Relaxed structures from a DFT study of Si on Ge's site at the 90° Shockley partial in Ge (Fd-3m)

They can include metastable forms and reference structures, such as a clean host or a free molecule. Learned potentials proposed many of the starting structures, and made any amorphous part.

The defect in the dipole's cell (Ge575Si, charge -2), relaxed in r2SCAN:
576
Lattice="19.6782 -19.7375 0.0104 21.9969 19.7375 -0.0297 0 0 16.0607" pbc="T T T"
Ge 20.507 -16.855 0.018
Ge 22.787 -16.017 0.014
Ge 15.734 -13.567 0.02
Ge 22.695 -13.559 0.012
Ge 18.051 -12.736 0.02
Ge 24.973 -12.691 0.009
Ge 11.007 -10.298 0.015
Ge 18.019 -10.269 0.015
Ge 24.947 -10.248 0.006
Ge 20.341 -9.45 0.013
Ge 20.372 -6.987 0.012
Ge 27.269 -6.988 -0.002
Ge 15.726 -6.156 0.005
Ge 22.696 -6.162 0.009
Ge 29.577 -6.182 0.02
Ge 8.611 -6.143 0.003
Ge 15.829 -3.687 0.003
Ge 22.803 -3.701 0.008
Ge 29.616 -3.734 0.031
Ge 3.825 -2.878 0.013
Ge 18.202 -2.877 0.005
Ge 25.134 -2.876 0
Ge 18.523 -0.425 0.006
Ge 1.126 0.415 0.031
Ge 35.527 2.82 0.01
Ge 21.154 2.871 -0.006
Ge 14.358 3.019 0.01
Ge 30.624 3.583 0.048
Ge 23.501 3.702 -0.006
Ge 37.828 3.705 0.004
Ge 16.661 3.765 -0.003
Ge 30.651 6.084 0.014
Ge 16.721 6.202 0.001
Ge 23.612 6.163 -0.008
Ge 32.998 6.934 -0.006
Ge 19.027 7.006 -0.007
Ge 25.954 6.973 -0.004
Ge 25.984 9.443 -0.01
Ge 12.158 9.458 -0.016
Ge 19.046 9.454 -0.004
Ge 14.457 10.256 0.021
Ge 21.35 10.282 -0.013
Ge 28.316 10.261 0.003
Ge 21.313 12.738 -0.015
Ge 28.289 12.739 -0.014
Ge 16.718 13.508 -0.017
Ge 23.618 13.564 -0.018
Ge 23.519 16.025 -0.018
Ge 18.892 16.835 -0.014
Ge 3.492 -0.414 0.077
Ge 7.948 0.452 0.064
Ge 14.431 12.688 0.057
Ge 31.925 -2.945 0.166
Ge 13.926 0.641 0.268
Si 32.491 -0.654 0.689
Ge 11.604 0.649 1.295
Ge 34.755 -0.63 1.71
Ge 11.042 3.001 1.834
Ge 12.194 -6.082 1.945
Ge 12.232 -3.578 1.867
Ge 24.339 0.408 1.938
Ge 8.716 7.069 1.935
Ge 17.049 -16.856 2.028
Ge 19.341 -16.015 2.027
Ge 19.233 -13.558 2.023
Ge 26.124 -13.525 2
Ge 14.505 -12.792 2.026
Ge 21.535 -12.732 2.019
Ge 14.502 -10.297 2.013
Ge 21.501 -10.275 2.015
Ge 28.376 -10.247 1.982
Ge 16.839 -9.46 2.025
Ge 30.689 -9.493 2.001
Ge 9.838 -9.438 2.025
Ge 23.803 -9.439 2.016
Ge 30.679 -7.075 2.01
Ge 16.873 -6.981 2.023
Ge 23.83 -6.989 2.015
Ge 9.842 -6.929 2.007
Ge 19.217 -6.167 2.021
Ge 26.139 -6.169 2.007
Ge 5.029 -3.688 2.025
Ge 19.325 -3.7 2.022
Ge 26.233 -3.718 2.008
Ge 35.213 -3.015 2.009
Ge 21.673 -2.873 2.013
Ge 28.543 -2.912 2.047
Ge 7.349 -2.828 2.037
Ge 14.673 -2.813 1.991
Ge 28.815 -0.455 1.96
Ge 21.968 -0.418 1.988
Ge 17.493 0.426 2.037
Ge 39.366 0.418 1.992
Ge 4.266 2.887 2.013
Ge 17.722 2.883 2.009
Ge 24.659 2.86 1.988
Ge 34.173 3.534 2.006
Ge 27.053 3.644 1.987
Ge 20.043 3.706 2.005
Ge 6.51 3.77 1.978
Ge 13.271 3.899 1.992
Ge 27.131 6.125 1.992
Ge 34.163 6.054 1.996
Ge 20.149 6.163 2
Ge 13.299 6.304 2.006
Ge 29.492 6.92 2.038
Ge 15.608 7.036 2.01
Ge 22.468 6.995 1.999
Ge 29.508 9.424 2.008
Ge 15.61 9.463 2.023
Ge 22.5 9.457 1.998
Ge 17.903 10.281 2.004
Ge 24.821 10.279 1.996
Ge 17.864 12.724 2.004
Ge 24.794 12.746 1.992
Ge 20.151 13.556 1.996
Ge 27.114 13.58 1.995
Ge 20.049 16.006 1.991
Ge 22.327 16.847 1.989
Ge 22.015 19.308 2.002
Ge 32.965 -6.278 2.101
Ge 15.181 -0.384 2.079
Ge 4.669 0.436 2.083
Ge 31.721 2.745 2.109
Ge 32.951 -3.855 2.165
Ge 7.083 -0.355 2.189
Ge 31.124 0.326 2.387
Ge 11.747 -0.359 3.599
Ge 35.743 0.347 3.821
Ge 11.126 -2.763 3.905
Ge 38.163 -0.44 3.935
Ge 27.668 0.381 3.936
Ge 9.888 3.856 3.857
Ge 9.872 6.279 3.918
Ge 20.514 -16.85 4.034
Ge 22.792 -16.01 4.032
Ge 15.726 -13.586 4.026
Ge 22.69 -13.559 4.026
Ge 18.045 -12.751 4.029
Ge 24.977 -12.727 4.019
Ge 11.006 -10.306 4.026
Ge 18.019 -10.284 4.026
Ge 24.938 -10.284 4.018
Ge 20.341 -9.46 4.024
Ge 27.23 -9.465 3.999
Ge 13.333 -9.431 4.014
Ge 20.373 -6.998 4.022
Ge 27.232 -7.038 4.012
Ge 13.349 -6.926 3.984
Ge 29.541 -6.306 4.015
Ge 22.692 -6.165 4.021
Ge 8.677 -6.059 4.025
Ge 15.71 -6.13 4.029
Ge 29.569 -3.901 4.029
Ge 36.329 -3.768 4.043
Ge 22.799 -3.709 4.015
Ge 15.787 -3.648 4.033
Ge 8.668 -3.537 4.013
Ge 3.796 -2.885 4.024
Ge 18.181 -2.863 4.033
Ge 25.12 -2.884 4.011
Ge 3.474 -0.421 4.031
Ge 25.354 -0.429 3.981
Ge 1.147 0.425 4.011
Ge 20.874 0.416 4.033
Ge 28.169 2.809 4.028
Ge 35.489 2.821 3.982
Ge 14.298 2.911 3.974
Ge 21.167 2.87 4.008
Ge 7.623 3.016 4.011
Ge 16.609 3.716 4.012
Ge 23.516 3.697 3.999
Ge 37.81 3.682 3.996
Ge 16.702 6.168 4.014
Ge 23.623 6.164 4
Ge 32.998 6.923 4.014
Ge 19.011 6.987 4.006
Ge 25.968 6.976 3.998
Ge 12.159 7.074 4.011
Ge 19.037 9.437 4.006
Ge 12.151 9.492 4.02
Ge 26.002 9.456 3.997
Ge 14.464 10.248 4.038
Ge 21.34 10.272 4.006
Ge 28.339 10.291 4.009
Ge 21.305 12.729 4.003
Ge 28.336 12.787 3.995
Ge 16.715 13.526 4.02
Ge 23.608 13.554 3.999
Ge 23.5 16.012 3.995
Ge 18.896 16.849 3.998
Ge 18.502 -0.411 4.083
Ge 14.037 0.451 4.056
Ge 30.612 3.563 4.148
Ge 30.649 6.069 4.073
Ge 14.445 12.67 4.074
Ge 31.8 -3.009 4.191
Ge 8.05 0.627 4.294
Ge 31.245 -0.655 4.712
Ge 10.362 0.639 5.332
Ge 28.923 -0.643 5.747
Ge 39.342 0.41 5.942
Ge 10.924 2.981 5.863
Ge 17.019 -16.864 6.039
Ge 19.321 -16.029 6.041
Ge 19.223 -13.568 6.04
Ge 26.122 -13.51 6.04
Ge 14.551 -12.745 6.036
Ge 21.527 -12.742 6.037
Ge 14.525 -10.267 6.018
Ge 21.491 -10.285 6.035
Ge 28.383 -10.257 6.001
Ge 23.794 -9.456 6.026
Ge 30.682 -9.46 6.037
Ge 9.836 -9.445 6.036
Ge 16.857 -9.448 6.031
Ge 16.887 -6.977 6.025
Ge 23.814 -7.008 6.029
Ge 30.676 -7.039 6.048
Ge 9.842 -6.939 6.027
Ge 19.228 -6.166 6.029
Ge 26.119 -6.203 6.021
Ge 12.19 -6.089 6.008
Ge 26.181 -3.766 6.023
Ge 5.014 -3.709 6.019
Ge 19.34 -3.705 6.026
Ge 12.217 -3.587 5.976
Ge 28.484 -3.02 6.01
Ge 21.687 -2.874 6.027
Ge 35.168 -2.92 6.032
Ge 7.315 -2.824 6.011
Ge 34.892 -0.454 5.955
Ge 21.989 -0.423 6.032
Ge 24.323 0.422 6.013
Ge 4.271 2.898 6.028
Ge 17.706 2.874 6.022
Ge 24.64 2.874 6.016
Ge 13.234 3.744 5.991
Ge 20.037 3.698 6.013
Ge 27.013 3.682 6.017
Ge 34.315 3.66 6.03
Ge 6.52 3.793 6.04
Ge 34.229 6.137 6.018
Ge 13.268 6.189 6.002
Ge 20.144 6.16 6.013
Ge 27.115 6.151 6.016
Ge 8.731 7.048 5.955
Ge 15.574 6.992 6.023
Ge 22.469 6.984 6.01
Ge 29.47 6.956 6.049
Ge 15.593 9.432 6.041
Ge 22.499 9.446 6.009
Ge 29.499 9.445 6.022
Ge 17.894 10.25 6.015
Ge 24.821 10.265 6.007
Ge 17.866 12.692 6.012
Ge 24.79 12.732 6.002
Ge 20.145 13.557 6.009
Ge 27.107 13.562 6.002
Ge 20.053 16.015 6.008
Ge 22.334 16.852 6.004
Ge 22.032 19.319 5.979
Ge 32.976 -6.267 6.091
Ge 14.628 -2.815 6.066
Ge 6.803 -0.386 6.122
Ge 4.5 0.431 6.064
Ge 17.321 0.43 6.092
Ge 31.993 2.794 6.141
Ge 32.952 -3.846 6.152
Ge 14.895 -0.346 6.194
Ge 32.615 0.383 6.44
Ge 10.224 -0.389 7.608
Ge 10.847 -2.8 7.91
Ge 27.953 0.342 7.856
Ge 36.037 0.383 7.928
Ge 9.889 3.842 7.904
Ge 20.505 -16.856 8.048
Ge 22.787 -16.018 8.044
Ge 22.694 -13.56 8.043
Ge 24.972 -12.692 8.039
Ge 11.008 -10.298 8.046
Ge 18.019 -10.269 8.045
Ge 24.945 -10.25 8.036
Ge 13.343 -9.454 8.029
Ge 20.341 -9.45 8.043
Ge 27.246 -9.432 8.01
Ge 13.373 -6.965 8
Ge 20.372 -6.987 8.042
Ge 27.265 -6.993 8.028
Ge 15.726 -6.156 8.035
Ge 22.696 -6.162 8.039
Ge 8.611 -6.144 8.034
Ge 36.32 -3.795 8.013
Ge 8.524 -3.666 8.02
Ge 15.83 -3.687 8.033
Ge 22.804 -3.701 8.038
Ge 3.824 -2.877 8.043
Ge 18.202 -2.877 8.035
Ge 25.136 -2.876 8.03
Ge 18.524 -0.425 8.036
Ge 25.525 -0.433 7.959
Ge 38.339 -0.435 7.989
Ge 20.857 0.42 8.017
Ge 28.213 2.811 7.985
Ge 35.525 2.82 8.04
Ge 7.672 2.919 8.021
Ge 21.155 2.871 8.024
Ge 14.358 3.02 8.041
Ge 23.502 3.702 8.024
Ge 37.827 3.705 8.034
Ge 16.661 3.766 8.028
Ge 30.652 6.083 8.044
Ge 16.721 6.203 8.031
Ge 23.613 6.163 8.022
Ge 9.865 6.264 7.962
Ge 32.999 6.933 8.024
Ge 12.164 7.038 8.005
Ge 19.027 7.007 8.023
Ge 25.955 6.973 8.026
Ge 25.984 9.443 8.02
Ge 12.158 9.459 8.015
Ge 19.046 9.455 8.026
Ge 21.349 10.282 8.017
Ge 28.317 10.259 8.033
Ge 21.312 12.739 8.015
Ge 28.289 12.738 8.016
Ge 16.718 13.508 8.013
Ge 23.617 13.564 8.012
Ge 23.519 16.025 8.012
Ge 18.891 16.836 8.015
Ge 15.734 -13.567 8.05
Ge 18.051 -12.736 8.05
Ge 29.572 -6.19 8.05
Ge 29.606 -3.745 8.061
Ge 3.49 -0.414 8.107
Ge 1.123 0.415 8.061
Ge 7.948 0.452 8.095
Ge 30.624 3.582 8.076
Ge 14.457 10.256 8.052
Ge 14.431 12.687 8.089
Ge 31.916 -2.984 8.192
Ge 13.926 0.641 8.298
Ge 32.476 -0.642 8.719
Ge 11.604 0.649 9.325
Ge 34.787 -0.629 9.755
Ge 12.233 -3.578 9.897
Ge 11.042 3.001 9.864
Ge 26.124 -13.525 10.03
Ge 21.535 -12.732 10.05
Ge 14.502 -10.297 10.043
Ge 21.5 -10.275 10.046
Ge 28.376 -10.247 10.013
Ge 30.689 -9.492 10.032
Ge 23.803 -9.44 10.047
Ge 30.681 -7.074 10.041
Ge 23.83 -6.989 10.045
Ge 9.842 -6.93 10.037
Ge 26.139 -6.169 10.038
Ge 12.194 -6.082 9.975
Ge 26.232 -3.717 10.04
Ge 35.217 -3.018 10.041
Ge 21.674 -2.873 10.043
Ge 14.674 -2.813 10.021
Ge 28.808 -0.453 9.998
Ge 21.968 -0.418 10.018
Ge 24.34 0.408 9.967
Ge 39.362 0.417 10.024
Ge 4.266 2.887 10.044
Ge 17.722 2.883 10.039
Ge 24.66 2.86 10.018
Ge 34.173 3.533 10.039
Ge 27.054 3.643 10.018
Ge 20.043 3.706 10.035
Ge 6.51 3.77 10.008
Ge 13.271 3.899 10.022
Ge 27.131 6.125 10.022
Ge 34.163 6.054 10.027
Ge 20.149 6.163 10.03
Ge 13.299 6.304 10.037
Ge 15.608 7.037 10.041
Ge 22.468 6.995 10.029
Ge 8.716 7.069 9.965
Ge 29.508 9.423 10.038
Ge 22.5 9.457 10.027
Ge 17.903 10.282 10.034
Ge 24.821 10.279 10.026
Ge 17.863 12.724 10.034
Ge 24.794 12.746 10.022
Ge 20.15 13.557 10.027
Ge 27.114 13.58 10.025
Ge 20.048 16.007 10.021
Ge 22.327 16.847 10.02
Ge 22.012 19.309 10.033
Ge 17.047 -16.856 10.058
Ge 19.34 -16.016 10.058
Ge 19.233 -13.558 10.054
Ge 14.505 -12.792 10.057
Ge 16.839 -9.46 10.055
Ge 9.838 -9.438 10.055
Ge 16.873 -6.981 10.054
Ge 32.968 -6.278 10.135
Ge 19.217 -6.167 10.052
Ge 5.029 -3.689 10.056
Ge 19.326 -3.7 10.052
Ge 28.543 -2.912 10.079
Ge 7.349 -2.828 10.067
Ge 15.181 -0.384 10.108
Ge 4.667 0.436 10.113
Ge 17.493 0.426 10.066
Ge 31.716 2.759 10.148
Ge 29.492 6.918 10.07
Ge 15.61 9.464 10.055
Ge 32.952 -3.856 10.199
Ge 7.082 -0.355 10.219
Ge 31.099 0.355 10.462
Ge 11.747 -0.359 11.629
Ge 11.126 -2.763 11.935
Ge 35.747 0.35 11.865
Ge 9.888 3.856 11.887
Ge 9.872 6.279 11.949
Ge 24.977 -12.726 12.049
Ge 24.938 -10.283 12.048
Ge 27.23 -9.464 12.029
Ge 13.333 -9.43 12.044
Ge 27.232 -7.037 12.042
Ge 13.349 -6.926 12.014
Ge 29.542 -6.304 12.046
Ge 22.798 -3.709 12.046
Ge 8.668 -3.537 12.043
Ge 25.119 -2.885 12.043
Ge 25.347 -0.429 12.014
Ge 38.164 -0.44 11.972
Ge 1.145 0.425 12.042
Ge 27.658 0.382 11.971
Ge 35.489 2.823 12.016
Ge 14.299 2.911 12.004
Ge 21.167 2.87 12.038
Ge 7.623 3.016 12.042
Ge 16.609 3.715 12.042
Ge 23.516 3.697 12.029
Ge 37.81 3.683 12.028
Ge 16.702 6.168 12.044
Ge 23.623 6.164 12.03
Ge 32.998 6.923 12.045
Ge 19.011 6.987 12.037
Ge 25.968 6.976 12.028
Ge 12.159 7.074 12.042
Ge 19.037 9.437 12.036
Ge 26.002 9.456 12.027
Ge 21.34 10.272 12.036
Ge 28.339 10.291 12.039
Ge 21.305 12.729 12.033
Ge 28.336 12.787 12.025
Ge 23.608 13.554 12.029
Ge 23.5 16.012 12.026
Ge 18.896 16.848 12.029
Ge 20.514 -16.85 12.064
Ge 22.792 -16.01 12.062
Ge 15.726 -13.586 12.057
Ge 22.69 -13.559 12.057
Ge 18.045 -12.751 12.06
Ge 11.006 -10.306 12.057
Ge 18.019 -10.284 12.056
Ge 20.34 -9.46 12.055
Ge 20.372 -6.998 12.053
Ge 22.691 -6.166 12.052
Ge 8.677 -6.059 12.055
Ge 15.71 -6.129 12.06
Ge 29.57 -3.899 12.062
Ge 36.331 -3.772 12.074
Ge 15.787 -3.648 12.063
Ge 3.796 -2.885 12.055
Ge 18.181 -2.863 12.063
Ge 3.473 -0.421 12.062
Ge 18.502 -0.411 12.113
Ge 20.874 0.416 12.062
Ge 14.037 0.451 12.086
Ge 28.168 2.809 12.061
Ge 30.648 6.072 12.109
Ge 12.151 9.492 12.051
Ge 14.463 10.249 12.071
Ge 14.445 12.671 12.11
Ge 16.716 13.523 12.053
Ge 31.799 -3.001 12.224
Ge 30.611 3.566 12.191
Ge 8.05 0.627 12.324
Ge 31.238 -0.649 12.772
Ge 10.362 0.639 13.362
Ge 28.912 -0.642 13.783
Ge 10.924 2.981 13.893
Ge 14.524 -10.268 14.049
Ge 28.383 -10.256 14.032
Ge 12.19 -6.089 14.038
Ge 5.014 -3.709 14.049
Ge 12.217 -3.587 14.006
Ge 28.483 -3.02 14.043
Ge 7.315 -2.824 14.042
Ge 34.885 -0.457 13.994
Ge 24.318 0.422 14.045
Ge 39.343 0.409 13.978
Ge 24.639 2.874 14.047
Ge 13.234 3.743 14.021
Ge 20.038 3.698 14.043
Ge 27.011 3.683 14.048
Ge 34.227 6.135 14.049
Ge 13.268 6.189 14.032
Ge 20.145 6.16 14.043
Ge 27.114 6.152 14.047
Ge 8.731 7.049 13.985
Ge 22.469 6.984 14.04
Ge 22.499 9.446 14.039
Ge 17.895 10.249 14.046
Ge 24.821 10.265 14.037
Ge 17.867 12.691 14.044
Ge 24.79 12.732 14.032
Ge 20.146 13.557 14.04
Ge 27.107 13.562 14.032
Ge 20.053 16.015 14.039
Ge 22.334 16.852 14.035
Ge 22.032 19.319 14.012
Ge 17.019 -16.864 14.07
Ge 19.322 -16.029 14.071
Ge 19.223 -13.568 14.071
Ge 26.122 -13.51 14.07
Ge 14.55 -12.746 14.067
Ge 21.527 -12.742 14.067
Ge 21.491 -10.285 14.065
Ge 23.794 -9.456 14.056
Ge 30.683 -9.459 14.068
Ge 9.836 -9.445 14.066
Ge 16.856 -9.448 14.062
Ge 16.886 -6.978 14.056
Ge 23.813 -7.008 14.059
Ge 30.677 -7.038 14.079
Ge 9.842 -6.939 14.058
Ge 32.974 -6.259 14.125
Ge 19.228 -6.167 14.06
Ge 26.119 -6.203 14.051
Ge 26.18 -3.767 14.055
Ge 19.339 -3.705 14.057
Ge 21.686 -2.874 14.058
Ge 35.171 -2.921 14.062
Ge 14.628 -2.815 14.097
Ge 21.985 -0.423 14.063
Ge 4.5 0.431 14.094
Ge 17.321 0.43 14.122
Ge 4.271 2.899 14.058
Ge 17.706 2.874 14.052
Ge 34.314 3.657 14.063
Ge 6.521 3.793 14.07
Ge 15.575 6.991 14.054
Ge 29.468 6.959 14.082
Ge 15.593 9.431 14.072
Ge 29.498 9.447 14.054
Ge 32.951 -3.836 14.187
Ge 6.804 -0.386 14.152
Ge 14.895 -0.346 14.224
Ge 31.994 2.782 14.183
Ge 32.608 0.366 14.521
Ge 10.225 -0.389 15.638
Ge 10.847 -2.8 15.94
Ge 27.946 0.343 15.887
Ge 9.89 3.842 15.935
Ge 27.249 -9.428 16.04
Ge 13.373 -6.965 16.031
Ge 36.32 -3.795 16.044
Ge 25.52 -0.432 15.99
Ge 38.337 -0.436 16.023
Ge 20.855 0.42 16.048
Ge 36.033 0.382 15.961
Ge 28.213 2.811 16.016
Ge 9.865 6.264 15.992
Ge 12.164 7.038 16.035
Ge 13.342 -9.454 16.059
Ge 8.524 -3.666 16.051
Ge 7.672 2.919 16.052
